Relaxed point defects in Sr2Bi2O7 (Imma)

Each is one defect in a periodic cell, named by the atoms that it adds and removes. Nearby atoms may have rearranged, and its site needn't be the most stable one. Unless it was free, the lattice is the bulk crystal's, which may come from another functional.

O in place of one Sr atom (Bi16O57Sr15, charge -1, atomic moments summing to 0.9 μB), loosely relaxed in r2SCAN:
88
Lattice="7.8147 0 7.8917 7.8147 0 -7.8917 7.8147 10.8101 0" pbc="T T T"
O 11.728 6.365 -6.1
Bi 9.737 2.714 -6.023
Sr 13.672 7.967 -5.99
O 15.612 9.572 -5.883
O 11.683 2.696 -5.168
O 9.421 1.138 -4.682
O 9.394 4.202 -4.634
O 6.279 1.294 -4.386
O 13.934 4.137 -4.403
Bi 15.657 10.69 -4.191
Sr 11.656 0.161 -3.95
Sr 11.613 5.215 -3.969
Sr 11.737 10.799 -3.951
Bi 15.614 5.405 -3.929
O 9.515 6.692 -3.51
O 13.943 6.702 -3.502
O 14.039 9.559 -3.478
O 17.298 9.566 -3.487
O 11.753 8.258 -2.777
O 7.758 0.924 -2.187
O 7.652 4.53 -2.215
O 15.59 4.384 -2.145
Sr 5.84 2.809 -2.032
Bi 9.796 8.103 -1.985
Bi 13.697 8.111 -1.966
Bi 17.587 8.12 -1.963
O 8.554 1.991 -1.932
Sr 13.586 2.714 -1.861
O 3.971 1.064 -1.811
O 11.883 4.557 -1.758
O 11.871 0.882 -1.724
O 15.649 7.956 -1.183
O 7.842 8.262 -1.217
O 5.64 6.634 -0.49
O 10.045 6.687 -0.452
O 10.134 9.518 -0.471
O 13.497 9.615 -0.506
O 17.82 9.559 -0.456
O 17.929 6.715 -0.442
O 13.393 6.791 -0.376
O 21.199 9.432 -0.391
Bi 3.962 0.02 -0.031
Sr 7.962 5.161 0.018
Bi 3.939 5.402 -0.027
Sr 15.639 5.445 -0.005
Bi 11.761 5.451 0.033
Bi 19.56 10.757 0.051
Sr 7.924 0.218 0.15
O 2.269 1.295 0.364
O 5.596 4.098 0.431
O 17.893 4.115 0.351
O 5.619 1.31 0.457
O 13.388 4.124 0.482
O 13.412 1.219 0.558
O 10.155 1.167 0.741
O 10.184 4.205 0.704
O 15.613 2.704 1.057
O 7.874 2.707 1.275
O 11.762 6.515 1.799
O 19.573 9.671 1.81
O 11.749 9.835 1.778
Sr 9.802 8.066 1.883
Bi 5.87 2.718 1.985
Bi 13.695 2.711 1.979
Sr 17.596 8.104 1.99
Sr 13.691 8.187 1.975
Bi 9.847 2.707 2.087
O 7.835 6.348 2.133
O 15.621 6.521 2.137
O 15.641 9.818 2.183
O 11.791 2.612 2.929
O 13.946 4.17 3.435
O 6.132 1.295 3.486
O 9.47 1.307 3.602
O 9.505 4.127 3.591
Bi 15.616 5.451 3.897
Bi 7.795 0.019 3.986
Sr 11.714 5.495 3.954
O 13.968 6.779 4.331
O 9.447 6.728 4.391
O 17.282 9.538 4.408
O 13.922 9.583 4.431
O 11.712 8.037 5.124
O 7.769 1.074 5.753
Sr 9.759 2.715 5.911
Bi 13.686 8.111 5.915
O 11.746 4.393 6.067
Sr 15.647 10.755 7.828

O in place of one Sr atom (Bi16O57Sr15, charge +1, atomic moments summing to 0.9 μB), loosely relaxed in r2SCAN:
88
Lattice="7.8147 0 7.8917 7.8147 0 -7.8917 7.8147 10.8101 0" pbc="T T T"
O 11.678 6.346 -6.111
Sr 13.645 7.909 -6.095
Bi 9.735 2.692 -6.015
O 15.526 9.545 -5.789
O 11.668 2.685 -5.171
O 9.385 1.199 -4.567
O 9.407 4.208 -4.596
O 13.91 4.161 -4.45
O 6.261 1.296 -4.304
Bi 15.648 10.707 -4.152
Bi 15.597 5.406 -3.962
Sr 11.65 0.157 -3.921
Sr 11.65 5.26 -3.944
Sr 11.706 10.748 -3.924
O 14.008 6.85 -3.569
O 9.456 6.561 -3.396
O 17.279 9.639 -3.39
O 14.152 9.897 -2.983
O 11.751 8.23 -2.774
O 8.771 2.759 -2.295
O 15.543 4.398 -2.176
O 8.048 1.642 -2.061
O 7.977 3.866 -2.123
Sr 5.613 2.666 -1.952
Bi 9.775 8.102 -1.964
Bi 17.586 8.091 -1.965
Sr 13.572 2.692 -1.863
Bi 13.697 8.101 -1.915
O 3.842 0.984 -1.778
O 11.857 0.895 -1.701
O 11.854 4.499 -1.738
O 7.821 8.178 -1.171
O 15.653 8.017 -1.124
O 5.611 6.606 -0.491
O 10.039 6.668 -0.46
O 17.903 6.673 -0.47
O 13.402 6.711 -0.404
O 21.187 9.43 -0.4
O 10.068 9.493 -0.436
O 13.371 9.498 -0.367
O 17.867 9.509 -0.445
Sr 7.888 0.107 -0.033
Sr 7.922 5.208 0.001
Bi 11.742 5.417 0.045
Sr 15.623 5.43 -0.032
Sr 7.795 10.715 -0.027
Bi 11.701 10.797 0.022
Bi 19.559 10.768 0.07
O 2.188 1.245 0.413
O 5.572 1.285 0.42
O 5.576 4.067 0.394
O 17.86 4.085 0.364
O 13.417 1.208 0.6
O 13.381 4.126 0.561
O 10.11 1.142 0.718
O 10.134 4.19 0.686
O 15.6 2.745 1.126
O 7.851 2.694 1.222
O 11.758 6.501 1.798
O 19.598 9.675 1.822
O 11.652 9.831 1.834
Sr 9.77 8.043 1.9
Sr 13.641 8.232 1.907
Sr 17.589 8.154 1.879
Bi 5.87 2.693 1.962
Bi 13.692 2.69 2.022
Bi 9.812 2.681 2.068
O 7.83 6.318 2.091
O 15.589 6.629 2.054
O 15.632 9.885 2.104
O 11.792 2.679 2.956
O 6.116 1.291 3.49
O 9.481 1.286 3.606
O 9.468 4.102 3.578
O 14.06 4.115 3.568
Bi 15.647 5.493 3.716
Sr 11.695 5.438 3.944
Bi 15.6 10.807 3.939
O 9.427 6.752 4.352
O 17.246 9.444 4.355
O 13.955 9.455 4.351
O 14.05 6.519 4.566
O 11.728 7.994 5.094
O 7.742 0.981 5.743
Sr 9.678 2.684 5.893
Bi 13.68 8.099 5.928
O 11.678 4.364 6.069
Bi 11.717 5.369 7.864

O in place of one Bi atom (Bi15O57Sr16, charge +1), loosely relaxed in r2SCAN:
88
Lattice="7.8147 0 7.8917 7.8147 0 -7.8917 7.8147 10.8101 0" pbc="T T T"
O 11.657 6.359 -6.143
Sr 13.517 7.929 -6.092
Bi 9.741 2.691 -5.866
O 11.721 2.637 -5.073
O 13.957 4.163 -4.504
O 9.47 4.164 -4.428
O 5.689 1.367 -4.281
O 15.605 8.987 -4.16
O 9.54 1.328 -4.053
Sr 11.714 5.315 -3.989
Bi 15.593 5.451 -4.003
Sr 11.666 10.707 -3.903
O 8.167 1.098 -3.669
O 13.89 6.701 -3.571
O 16.851 9.442 -3.614
O 9.548 6.656 -3.477
O 14.473 9.541 -3.485
O 11.763 8.338 -2.808
O 8.006 1.312 -2.282
O 7.826 4.381 -2.178
O 15.583 4.438 -2.196
Sr 5.834 2.693 -2.102
Sr 13.716 2.695 -1.967
Bi 9.774 8.093 -1.98
Bi 13.693 8.059 -1.977
Bi 17.575 8.053 -2.003
Sr 9.899 2.836 -1.857
O 11.782 1.014 -1.808
O 11.831 4.379 -1.795
O 3.755 1.037 -1.731
O 7.804 7.931 -1.188
O 15.641 7.988 -1.16
O 13.417 9.622 -0.613
O 17.855 9.561 -0.564
O 17.883 6.645 -0.499
O 5.45 6.699 -0.51
O 10.174 6.693 -0.473
O 13.387 6.686 -0.451
O 9.981 9.508 -0.431
O 21.266 9.512 -0.442
Sr 7.827 0.036 -0.144
Sr 7.787 5.439 -0.065
Bi 11.79 5.335 0.031
Sr 15.628 5.41 -0.004
Bi 11.701 10.77 0.014
Bi 19.549 10.789 -0.024
Sr 15.618 0.084 0.055
O 10.094 1.292 0.424
O 17.852 3.988 0.396
O 5.553 4.115 0.42
O 10.008 4.172 0.386
O 5.548 1.24 0.46
O 13.373 1.227 0.498
O 13.462 4.061 0.466
O 2.212 1.009 0.834
O 7.798 2.64 1.065
O 15.608 2.478 1.266
O 11.781 6.437 1.777
Sr 9.906 7.957 1.828
O 11.782 9.657 1.762
O 19.526 9.711 1.754
Bi 5.86 2.688 1.933
Bi 9.731 2.727 1.908
Sr 13.739 8.108 1.995
Sr 17.547 8.112 1.956
Bi 13.623 2.64 2.059
O 7.8 6.516 2.094
O 15.65 9.872 2.067
O 15.654 6.472 2.161
O 11.635 3.168 2.574
O 9.348 4.114 3.431
O 6.2 1.326 3.507
O 9.54 1.295 3.462
O 14.007 4.158 3.471
Sr 3.991 0.022 3.897
Bi 7.847 0.027 3.908
Sr 11.727 5.333 3.877
Bi 15.623 5.433 3.949
O 9.522 6.649 4.345
O 13.909 6.708 4.377
O 14.018 9.54 4.367
O 17.222 9.465 4.359
O 11.677 8.388 5.051
O 7.859 1 5.765
Sr 9.725 2.756 5.756
Bi 13.664 8.128 5.883
O 11.697 4.328 6.044
Bi 11.677 5.323 7.84

O in place of one Bi atom (Bi15O57Sr16, charge +3, atomic moments summing to 1.7 μB), loosely relaxed in r2SCAN:
88
Lattice="7.8147 0 7.8917 7.8147 0 -7.8917 7.8147 10.8101 0" pbc="T T T"
Sr 7.796 0.075 -7.812
O 11.579 6.309 -6.134
Sr 13.47 7.948 -6.128
Bi 9.795 2.763 -5.959
O 15.396 9.593 -5.6
O 11.708 2.637 -5.057
O 13.943 4.189 -4.47
O 14.986 10.067 -4.411
O 9.43 3.888 -4.267
O 6.001 1.414 -4.187
Bi 15.593 5.49 -4.005
O 13.857 9.388 -3.99
Bi 7.811 5.364 -3.878
Sr 11.708 5.367 -3.935
O 17.37 9.894 -3.583
O 13.895 6.705 -3.505
O 9.278 0.431 -3.4
O 9.502 6.607 -3.41
O 11.727 8.191 -2.832
O 8.412 0.748 -2.453
O 15.602 4.508 -2.199
O 7.817 4.289 -2.114
Sr 13.719 2.714 -1.961
Sr 5.757 2.756 -2
Bi 9.769 8.113 -1.957
Bi 13.647 8.082 -1.979
Bi 17.617 8.107 -1.942
O 11.761 1.035 -1.82
Sr 9.922 2.87 -1.75
O 11.842 4.435 -1.746
O 3.664 1.17 -1.638
O 15.622 8.343 -1.311
O 7.817 8.034 -1.12
O 13.399 9.839 -0.93
O 17.797 6.638 -0.502
O 5.475 6.701 -0.491
O 17.873 9.567 -0.51
O 10.144 6.728 -0.441
O 13.451 6.783 -0.373
O 21.218 9.541 -0.44
O 10.02 9.556 -0.437
Bi 11.738 0.041 -0.003
Sr 7.804 5.442 -0.02
Bi 11.711 10.801 0.018
Sr 15.633 10.799 -0.029
Sr 15.61 5.319 0.056
Bi 11.801 5.429 0.054
O 17.871 3.979 0.314
O 10.062 1.335 0.414
O 5.514 4.111 0.417
O 10.084 4.19 0.442
O 5.575 1.271 0.472
O 13.383 1.288 0.527
O 13.41 4.101 0.555
O 7.815 2.76 1.078
O 2.23 0.871 1.174
O 15.641 2.626 1.246
O 11.935 9.631 1.691
O 11.757 6.484 1.805
Sr 9.847 8.085 1.837
O 19.48 9.81 1.776
Bi 9.746 2.759 1.942
Bi 5.884 2.731 1.951
Bi 13.649 2.671 2.116
O 7.77 6.518 2.112
Sr 13.778 8.018 2.116
Sr 17.567 8.118 2.053
O 15.642 9.816 2.134
O 15.726 6.356 2.213
O 11.637 2.852 2.815
O 9.417 4.225 3.435
O 9.469 1.332 3.469
O 6.235 1.361 3.499
O 13.931 4.219 3.519
Sr 4.144 0.027 3.846
Bi 7.857 0.025 3.945
Sr 11.705 5.442 3.913
Sr 11.7 0.057 3.995
O 9.4 6.95 4.281
O 13.989 6.712 4.439
O 14.025 9.539 4.393
O 17.279 9.489 4.385
O 11.711 8.237 5.061
Sr 9.699 2.82 5.672
O 7.846 1.02 5.767
Bi 13.687 8.144 5.925
O 11.687 4.398 6.036
Bi 11.673 5.374 7.827

O in place of one Bi atom (Bi15O57Sr16, charge -1, atomic moments summing to 1.8 μB), loosely relaxed in r2SCAN:
88
Lattice="7.8147 0 7.8917 7.8147 0 -7.8917 7.8147 10.8101 0" pbc="T T T"
O 9.261 2.323 -6.614
O 11.737 6.441 -6.1
Sr 13.644 8.104 -5.872
O 15.663 9.842 -5.718
O 11.814 2.665 -4.982
O 6.137 1.289 -4.405
O 14.043 4.135 -4.411
O 9.427 1.424 -4.21
O 9.405 3.933 -4.248
Sr 11.683 0.292 -4.06
Sr 11.635 5.065 -4.136
Bi 7.841 0.064 -3.915
Bi 7.88 5.326 -3.921
Bi 15.602 5.453 -3.938
Sr 11.714 10.802 -3.896
O 13.867 6.677 -3.495
O 14.028 9.528 -3.491
O 17.365 9.595 -3.491
O 9.577 6.622 -3.449
O 11.727 8.418 -2.686
O 7.705 1.013 -2.078
O 7.716 4.386 -2.078
O 15.618 4.428 -2.146
Sr 9.71 2.71 -1.969
Sr 13.705 2.721 -2.026
Bi 9.78 8.09 -1.958
Bi 13.687 8.105 -1.98
Bi 17.61 8.144 -1.989
Sr 5.837 2.724 -1.901
O 11.741 1.051 -1.772
O 11.735 4.392 -1.795
O 3.805 1.053 -1.714
O 15.642 8.05 -1.188
O 7.813 8.169 -1.159
O 5.572 6.656 -0.459
O 13.382 6.697 -0.451
O 17.916 6.769 -0.46
O 21.118 9.473 -0.457
O 17.85 9.579 -0.475
O 10.073 6.706 -0.426
O 13.425 9.517 -0.432
O 10.04 9.558 -0.419
Bi 11.702 0.01 0.003
Bi 11.742 5.401 -0.006
Sr 15.697 5.464 0.009
Bi 11.77 10.744 -0.003
Sr 7.814 0.033 0.071
Sr 7.797 5.389 0.059
O 17.837 4.186 0.291
O 1.961 1.363 0.384
O 13.457 4.096 0.437
O 5.543 1.26 0.459
O 10.058 1.3 0.478
O 13.409 1.257 0.473
O 5.571 4.121 0.457
O 10.069 4.137 0.48
O 15.736 2.595 0.819
O 7.781 2.684 1.157
O 11.745 6.428 1.782
O 11.713 9.79 1.811
O 19.521 9.811 1.81
Bi 5.804 2.703 1.991
Bi 9.736 2.713 1.995
Bi 13.654 2.691 1.977
Sr 9.765 8.132 2.027
Sr 17.612 8.082 2.002
Sr 13.706 8.081 2.068
O 15.688 6.425 2.201
O 7.797 6.515 2.172
O 15.636 9.718 2.183
O 11.713 2.73 2.766
O 13.986 4.13 3.434
O 6.237 1.257 3.47
O 9.488 1.262 3.486
O 9.456 4.156 3.485
Sr 11.723 5.42 3.95
Bi 15.63 10.785 3.964
O 9.446 6.731 4.384
O 14.046 6.668 4.388
O 13.927 9.532 4.437
O 17.271 9.49 4.409
O 11.727 7.916 5.066
O 7.827 1.033 5.743
Sr 9.731 2.78 5.946
Bi 13.657 8.062 5.907
O 11.77 4.368 6.05
Sr 15.534 10.663 7.818
Bi 11.691 5.367 7.885

O in place of one Bi atom (Bi15O57Sr16, charge -3), loosely relaxed in r2SCAN:
88
Lattice="7.8147 0 7.8917 7.8147 0 -7.8917 7.8147 10.8101 0" pbc="T T T"
Bi 11.736 5.416 -7.814
Sr 7.92 0.269 -7.691
O 11.791 6.524 -6.058
O 9.753 3.522 -5.92
Sr 13.741 8.138 -5.89
O 15.676 9.744 -5.702
O 11.91 2.754 -4.741
O 9.623 4.312 -4.743
O 6.174 1.262 -4.475
O 14.084 4.153 -4.397
O 9.405 1.363 -4.263
Sr 11.608 0.286 -4.159
Sr 11.838 5.32 -3.974
Bi 7.893 0.072 -3.927
O 9.536 6.614 -3.505
O 14.029 6.706 -3.462
O 14.025 9.553 -3.492
O 17.346 9.506 -3.432
O 11.733 8.134 -2.829
O 7.907 4.32 -2.249
O 7.707 1.03 -2.064
Sr 9.777 2.61 -2.077
O 15.676 4.353 -2.145
Sr 13.68 2.648 -1.955
Sr 5.858 2.669 -1.966
Bi 9.777 8.075 -2
Bi 13.673 8.145 -1.975
Bi 17.574 8.073 -1.952
O 3.999 1.036 -1.881
O 11.708 0.931 -1.838
O 11.676 4.351 -1.801
O 7.816 7.837 -1.253
O 15.615 8.105 -1.12
O 5.568 6.641 -0.462
O 13.308 6.716 -0.478
O 10.001 9.513 -0.523
O 21.246 9.492 -0.451
O 13.328 9.558 -0.461
O 17.826 6.626 -0.437
O 10.051 6.685 -0.445
O 17.868 9.471 -0.418
Sr 7.773 0.007 0.046
Bi 3.827 0.073 -0.018
Sr 7.808 5.384 -0.045
Bi 11.663 5.393 0.003
Sr 15.507 5.357 0.014
Bi 19.532 10.757 -0.022
O 2.314 1.358 0.339
O 10.046 1.243 0.447
O 13.288 1.242 0.423
O 13.273 4.16 0.444
O 5.551 1.262 0.515
O 5.576 4.115 0.496
O 10.003 4.102 0.453
O 15.433 2.752 0.742
O 17.701 4.356 0.83
O 7.782 2.658 1.221
O 11.687 6.418 1.822
O 11.677 9.741 1.754
O 19.543 9.721 1.774
Bi 13.745 2.69 1.89
Bi 5.801 2.686 2.043
Bi 9.772 2.669 1.971
Sr 9.769 8.111 1.978
Sr 13.607 8.139 1.957
Sr 17.585 8.07 1.975
O 7.846 6.424 2.129
O 15.563 6.523 2.124
O 15.62 9.723 2.164
O 11.761 2.668 2.717
O 13.975 4.114 3.437
O 6.244 1.241 3.521
O 9.49 1.242 3.492
O 9.528 4.107 3.48
Sr 11.761 0.012 3.896
Bi 7.87 5.394 3.945
Bi 15.617 5.417 3.876
Sr 11.728 5.369 3.989
Bi 15.632 10.756 3.964
O 13.962 6.627 4.417
O 9.49 6.676 4.394
O 13.926 9.479 4.385
O 17.291 9.463 4.352
O 11.721 7.84 5.194
O 7.831 0.929 5.779
Bi 13.676 8.087 5.918
Sr 9.749 2.613 6.052
O 11.625 4.317 6.2

O in place of one Bi atom (Bi15O57Sr16, charge -5), loosely relaxed in r2SCAN:
88
Lattice="7.8147 0 7.8917 7.8147 0 -7.8917 7.8147 10.8101 0" pbc="T T T"
Sr 7.796 0.021 -7.755
O 15.628 9.147 -6.312
O 11.67 6.418 -6.06
Bi 9.716 2.707 -5.858
Sr 13.739 8.094 -5.745
O 11.692 2.474 -5.083
O 9.527 4.203 -4.389
O 5.476 1.504 -4.271
O 13.882 4.051 -4.329
Sr 11.707 0.04 -3.962
O 9.47 1.351 -4.03
Bi 15.593 5.285 -3.875
Sr 11.745 5.477 -3.87
Sr 11.755 10.571 -3.837
O 8.169 0.884 -3.595
O 17.561 9.415 -3.595
O 9.518 6.655 -3.499
O 13.942 9.444 -3.53
O 13.98 6.557 -3.382
O 11.712 7.998 -2.803
O 7.944 1.346 -2.239
Sr 5.834 2.723 -2.104
O 15.609 4.239 -2.068
O 7.82 4.424 -2.135
Bi 17.582 8.139 -2.055
Bi 9.787 8.071 -1.968
Bi 13.712 8.147 -2.02
Sr 13.697 2.645 -1.917
O 3.896 1.069 -1.789
O 11.71 1.094 -1.808
Sr 9.854 2.865 -1.848
O 11.813 4.346 -1.754
O 7.812 7.881 -1.303
O 15.653 8.106 -1.12
O 10.074 9.62 -0.615
O 21.17 9.613 -0.628
O 13.367 6.746 -0.46
O 17.871 6.749 -0.457
O 13.401 9.566 -0.477
O 17.866 9.565 -0.502
O 5.539 6.692 -0.446
O 10.13 6.681 -0.446
Sr 15.636 10.795 -0.167
Sr 15.628 5.554 -0.079
Bi 3.917 0.005 0
Bi 11.708 0.006 -0.02
Bi 19.496 5.428 -0.005
Sr 7.787 5.539 -0.025
Bi 11.773 5.37 0.093
O 5.605 1.267 0.432
O 10.051 1.314 0.431
O 9.951 4.188 0.394
O 13.318 1.301 0.469
O 5.509 4.145 0.503
O 13.542 4.145 0.454
O 17.816 4.117 0.474
O 2.258 1.23 0.552
O 7.79 2.719 1.156
O 15.575 2.442 1.3
O 11.772 6.501 1.84
O 11.74 9.757 1.787
O 19.53 9.755 1.771
Bi 9.742 2.743 1.946
Sr 13.682 8.134 1.935
Sr 17.596 8.115 1.911
Bi 5.835 2.685 1.973
Bi 13.607 2.698 2.034
O 15.646 9.819 2.032
O 15.662 6.477 2.118
Sr 9.723 8.099 2.125
O 7.796 6.241 2.219
O 11.659 3.423 2.35
O 9.597 1.237 3.433
O 6.216 1.27 3.491
O 14.044 4.155 3.493
O 9.409 3.993 3.6
Bi 15.65 5.446 3.942
Bi 15.668 10.783 3.899
Sr 11.704 5.426 3.967
O 13.983 6.687 4.34
O 17.247 9.422 4.315
O 13.962 9.494 4.325
O 9.413 6.548 4.5
O 11.75 7.749 5.183
O 7.866 0.951 5.745
Bi 13.672 8.084 5.886
Sr 9.769 2.649 5.956
O 11.689 4.32 6.098

O in place of one Bi atom (Bi15O57Sr16, charge +2, atomic moments summing to 0.9 μB), loosely relaxed in r2SCAN:
88
Lattice="7.8147 0 7.8917 7.8147 0 -7.8917 7.8147 10.8101 0" pbc="T T T"
O 11.659 6.351 -6.143
Sr 13.511 7.936 -6.085
Bi 9.763 2.736 -5.936
O 11.69 2.615 -5.082
O 13.942 4.152 -4.497
O 9.478 4.126 -4.437
O 5.829 1.369 -4.273
O 15.599 8.969 -4.181
O 9.508 1.376 -3.993
Sr 11.714 5.338 -3.982
Bi 15.587 5.451 -4.008
Sr 11.689 10.759 -3.926
O 8.207 0.975 -3.626
O 13.889 6.702 -3.566
O 16.845 9.421 -3.649
O 9.531 6.659 -3.48
O 14.475 9.53 -3.512
O 11.762 8.337 -2.822
O 8 1.258 -2.315
O 7.838 4.355 -2.181
O 15.577 4.435 -2.21
Sr 5.786 2.72 -2.065
Sr 13.715 2.694 -1.98
Bi 9.774 8.106 -1.984
Bi 13.688 8.067 -1.985
Bi 17.577 8.052 -2.007
O 11.768 1.023 -1.813
Sr 9.927 2.858 -1.808
O 11.835 4.393 -1.79
O 3.756 1.048 -1.727
O 7.809 7.97 -1.179
O 15.638 7.978 -1.177
O 13.428 9.632 -0.626
O 17.834 9.587 -0.598
O 5.473 6.702 -0.507
O 10.161 6.698 -0.485
O 17.89 6.671 -0.485
O 13.386 6.706 -0.447
O 9.989 9.512 -0.427
O 21.254 9.514 -0.44
Sr 7.82 0.025 -0.07
Sr 7.792 5.442 -0.066
Sr 15.613 0.085 0.034
Bi 11.791 5.363 0.019
Sr 15.622 5.438 -0.032
Bi 11.705 10.769 0.006
Bi 19.541 10.795 -0.034
O 17.843 4.017 0.349
O 5.543 1.255 0.448
O 10.084 1.3 0.416
O 5.544 4.107 0.413
O 10.035 4.175 0.412
O 13.369 1.237 0.502
O 13.453 4.074 0.481
O 2.209 1.014 0.851
O 7.796 2.639 1.063
O 15.624 2.474 1.278
O 11.788 9.664 1.75
O 19.514 9.729 1.744
O 11.779 6.428 1.776
Sr 9.906 7.952 1.834
Bi 5.855 2.692 1.932
Bi 9.728 2.722 1.917
Sr 13.733 8.093 1.999
Sr 17.557 8.104 1.976
Bi 13.625 2.654 2.055
O 7.793 6.508 2.093
O 15.643 9.84 2.094
O 15.66 6.441 2.164
O 11.631 3.022 2.68
O 9.354 4.123 3.424
O 6.186 1.318 3.492
O 9.511 1.29 3.46
O 13.997 4.162 3.479
Sr 4 0.01 3.896
Bi 7.841 0.016 3.919
Sr 11.719 5.33 3.871
Bi 15.621 5.421 3.951
O 9.518 6.648 4.348
O 13.92 6.704 4.388
O 14.007 9.541 4.371
O 17.251 9.486 4.368
O 11.675 8.371 5.044
Sr 9.719 2.762 5.733
O 7.847 1.003 5.754
Bi 13.666 8.131 5.885
O 11.694 4.352 6.042
Bi 11.685 5.347 7.835

O in place of one Bi atom (Bi15O57Sr16, charge +4, atomic moments summing to 0.9 μB), loosely relaxed in r2SCAN:
88
Lattice="7.8147 0 7.8917 7.8147 0 -7.8917 7.8147 10.8101 0" pbc="T T T"
O 11.601 6.339 -6.134
Sr 13.495 7.988 -6.135
Bi 9.814 2.754 -5.954
O 15.22 9.971 -5.558
O 11.729 2.68 -5.049
O 13.972 4.211 -4.483
O 14.792 10.324 -4.357
O 6.057 1.261 -4.255
O 9.425 3.853 -4.25
Bi 15.616 5.514 -4.023
O 13.798 9.476 -3.974
Bi 7.815 5.324 -3.853
Sr 11.724 5.375 -3.946
O 17.312 9.87 -3.614
O 13.926 6.778 -3.536
O 9.258 0.414 -3.429
O 9.499 6.583 -3.402
O 11.717 8.19 -2.816
O 8.436 0.739 -2.446
O 15.605 4.535 -2.22
O 7.811 4.27 -2.088
Sr 13.718 2.722 -2.016
Bi 9.755 8.094 -1.956
Bi 13.637 8.084 -1.954
Sr 5.739 2.747 -1.911
Bi 17.619 8.103 -1.94
O 11.762 1.024 -1.83
Sr 9.931 2.863 -1.743
O 11.844 4.452 -1.749
O 3.645 1.181 -1.63
O 15.621 8.322 -1.3
O 7.809 8.036 -1.117
O 13.407 9.878 -0.973
O 17.803 6.639 -0.496
O 5.484 6.702 -0.483
O 21.224 9.537 -0.452
O 17.875 9.557 -0.502
O 10.137 6.728 -0.422
O 13.445 6.795 -0.354
O 10.026 9.552 -0.442
Bi 11.741 0.026 -0.019
Sr 15.64 0.067 0.01
Sr 15.622 5.34 0.033
Sr 7.813 5.441 -0.002
Bi 11.796 5.438 0.05
Bi 11.719 10.799 0.018
Sr 15.637 10.798 -0.025
O 17.875 3.982 0.327
O 10.075 1.325 0.416
O 5.525 4.113 0.414
O 5.571 1.284 0.46
O 13.404 1.284 0.491
O 13.427 4.13 0.544
O 10.114 4.17 0.464
O 7.828 2.744 1.082
O 2.257 0.846 1.227
O 15.655 2.592 1.239
O 11.965 9.61 1.674
O 11.765 6.466 1.816
Sr 9.888 8.087 1.844
O 19.493 9.823 1.78
Bi 5.895 2.736 1.949
Bi 9.762 2.736 1.949
Bi 13.665 2.666 2.032
Sr 17.563 8.099 2.047
O 7.796 6.58 2.111
Sr 13.79 7.993 2.132
O 15.643 9.802 2.128
O 15.713 6.289 2.23
O 11.693 2.728 2.837
O 9.447 4.215 3.425
O 9.454 1.328 3.474
O 6.22 1.352 3.49
O 13.959 4.055 3.571
Sr 4.125 0.011 3.835
Bi 7.836 0.011 3.934
Sr 11.724 5.405 3.914
Sr 11.593 0.036 4.021
O 9.432 6.937 4.279
O 13.976 6.655 4.443
O 14.018 9.51 4.38
O 17.254 9.472 4.387
O 11.711 8.246 5.059
O 7.836 1.033 5.738
Sr 9.686 2.835 5.679
Bi 13.684 8.122 5.916
O 11.689 4.396 6.05
Bi 11.681 5.382 7.838

O in place of one Bi atom (Bi15O57Sr16, charge -2, atomic moments summing to 0.9 μB), loosely relaxed in r2SCAN:
88
Lattice="7.8147 0 7.8917 7.8147 0 -7.8917 7.8147 10.8101 0" pbc="T T T"
Bi 11.77 5.459 -7.849
Sr 7.938 0.282 -7.678
O 11.775 6.496 -6.073
O 9.763 3.465 -5.925
Sr 13.752 8.141 -5.881
O 15.677 9.748 -5.697
O 11.839 2.782 -4.878
O 9.589 4.254 -4.765
O 6.165 1.267 -4.44
O 14.05 4.144 -4.409
O 9.405 1.366 -4.261
Sr 11.598 0.285 -4.16
Sr 11.827 5.341 -3.96
Bi 7.896 0.072 -3.92
O 9.532 6.604 -3.528
O 14.018 6.693 -3.462
O 14.032 9.542 -3.488
O 17.349 9.508 -3.423
O 11.733 8.108 -2.845
O 7.927 4.334 -2.268
O 7.715 1.03 -2.058
O 15.662 4.333 -2.147
Sr 9.772 2.591 -2.041
Sr 5.86 2.655 -1.971
Sr 13.677 2.65 -1.963
Bi 9.782 8.075 -2.006
Bi 13.673 8.139 -1.973
O 4.003 1.032 -1.89
Bi 17.571 8.075 -1.94
O 11.722 0.935 -1.833
O 11.684 4.334 -1.8
O 7.82 7.816 -1.284
O 15.616 8.081 -1.105
O 5.595 6.671 -0.454
O 10.066 6.678 -0.463
O 13.323 6.701 -0.479
O 9.998 9.512 -0.527
O 13.323 9.549 -0.463
O 17.824 6.609 -0.416
O 17.884 9.469 -0.41
O 21.272 9.513 -0.444
Sr 7.779 0.005 0.048
Bi 3.823 0.073 -0.029
Sr 7.826 5.395 -0.047
Bi 11.678 5.384 -0.002
Sr 15.52 5.358 0.008
Bi 19.553 10.766 -0.02
O 2.317 1.371 0.316
O 13.323 1.267 0.433
O 10.065 1.244 0.454
O 5.555 1.268 0.489
O 5.574 4.134 0.469
O 10.016 4.1 0.456
O 13.298 4.142 0.455
O 17.75 4.285 0.834
O 15.506 2.778 0.91
O 7.789 2.659 1.194
O 11.674 9.75 1.748
O 11.692 6.409 1.813
O 19.561 9.729 1.77
Bi 13.726 2.694 1.936
Sr 13.597 8.144 1.936
Bi 5.812 2.694 2.006
Bi 9.767 2.671 1.974
Sr 9.769 8.11 1.975
Sr 17.584 8.092 1.973
O 7.844 6.413 2.136
O 15.576 6.499 2.13
O 15.604 9.733 2.171
O 11.747 2.664 2.748
O 9.472 1.246 3.495
O 6.21 1.27 3.515
O 9.517 4.103 3.486
O 13.965 4.135 3.468
Sr 11.756 0.001 3.899
Bi 7.854 5.382 3.947
Bi 15.583 5.456 3.902
Sr 11.71 5.39 3.994
Bi 15.61 10.769 3.962
O 17.272 9.462 4.35
O 9.469 6.672 4.413
O 13.941 6.663 4.407
O 13.896 9.506 4.381
O 11.716 7.816 5.227
O 7.812 0.933 5.78
Bi 13.675 8.115 5.918
Sr 9.759 2.592 5.99
O 11.607 4.333 6.215
